Relaxed crystal structures

LiCaAu5 (I-4m2), relaxed in r2SCAN:
{"group": "I-4m2", "cell": {"a": 7.075, "c": 5.261}, "sites": [["Li", "2a", 0, 0, 0], ["Ca", "2c", 0, 0.5, 0.25], ["Au", "2b", 0, 0, 0.5], ["Au", "8h", 0.3011, 0.8011, 0.25]]}

Ca2AgAu2 (Immm), relaxed in r2SCAN:
{"group": "Immm", "cell": {"a": 4.251, "b": 6.592, "c": 8.364}, "sites": [["Ca", "4i", 0, 0, 0.288], ["Ag", "2b", 0, 0.5, 0.5], ["Au", "4g", 0, 0.2876, 0]]}

Ca2Pd5Au12 (R-3m), relaxed in r2SCAN:
{"group": "R-3m", "cell": {"a": 9.429, "c": 13.859}, "sites": [["Ca", "6c", 0, 0, 0.3248], ["Pd", "6c", 0, 0, 0.1], ["Pd", "9d", 0.5, 0, 0.5], ["Au", "18f", 0.3023, 0, 0], ["Au", "18h", 0.1663, 0.8337, 0.1819]]}

BaCa2Au4 (Immm), relaxed in r2SCAN:
{"group": "Immm", "cell": {"a": 4.102, "b": 4.564, "c": 19.874}, "sites": [["Ba", "2a", 0, 0, 0], ["Ca", "4j", 0.5, 0, 0.3119], ["Au", "4i", 0, 0, 0.4273], ["Au", "4j", 0.5, 0, 0.1596]]}

Ca2AuGa5 (Cmcm), relaxed in r2SCAN:
{"group": "Cmcm", "cell": {"a": 4.255, "b": 16.697, "c": 9.147}, "sites": [["Ca", "4a", 0, 0, 0], ["Ca", "4c", 0, 0.1958, 0.25], ["Au", "4c", 0, 0.5535, 0.25], ["Ga", "4c", 0, 0.4026, 0.25], ["Ga", "8f", 0, 0.1913, 0.6068], ["Ga", "8f", 0, 0.3524, 0.5261]]}

Ca2AuGa5 (Amm2), relaxed in r2SCAN:
{"group": "Amm2", "cell": {"a": 4.258, "b": 4.142, "c": 18.852}, "sites": [["Ca", "2a", 0, 0, 0.108], ["Ca", "2b", 0.5, 0, 0.8976], ["Au", "2a", 0, 0, 0.3359], ["Ga", "2b", 0.5, 0, 0.6677], ["Ga", "2a", 0, 0, 0.4703], ["Ga", "2b", 0.5, 0, 0.5351], ["Ga", "2a", 0, 0, 0.7494], ["Ga", "2b", 0.5, 0, 0.2524]]}

BaCa2Au4 (P-1), relaxed in r2SCAN:
{"group": "P-1", "cell": {"a": 8.124, "b": 8.499, "c": 8.735, "alpha": 117.34, "beta": 114.28, "gamma": 110.66}, "sites": [["Ba", "2i", 0.2859, 0.4152, 0.0431], ["Ca", "2i", 0.0221, 0.2662, 0.3922], ["Ca", "2i", 0.4117, 0.0393, 0.2837], ["Au", "2i", 0.5778, 0.2224, 0.0811], ["Au", "2i", 0.0539, 0.5463, 0.2651], ["Au", "2i", 0.2095, 0.0269, 0.5349], ["Au", "1a", 0, 0, 0], ["Au", "1h", 0.5, 0.5, 0.5]]}
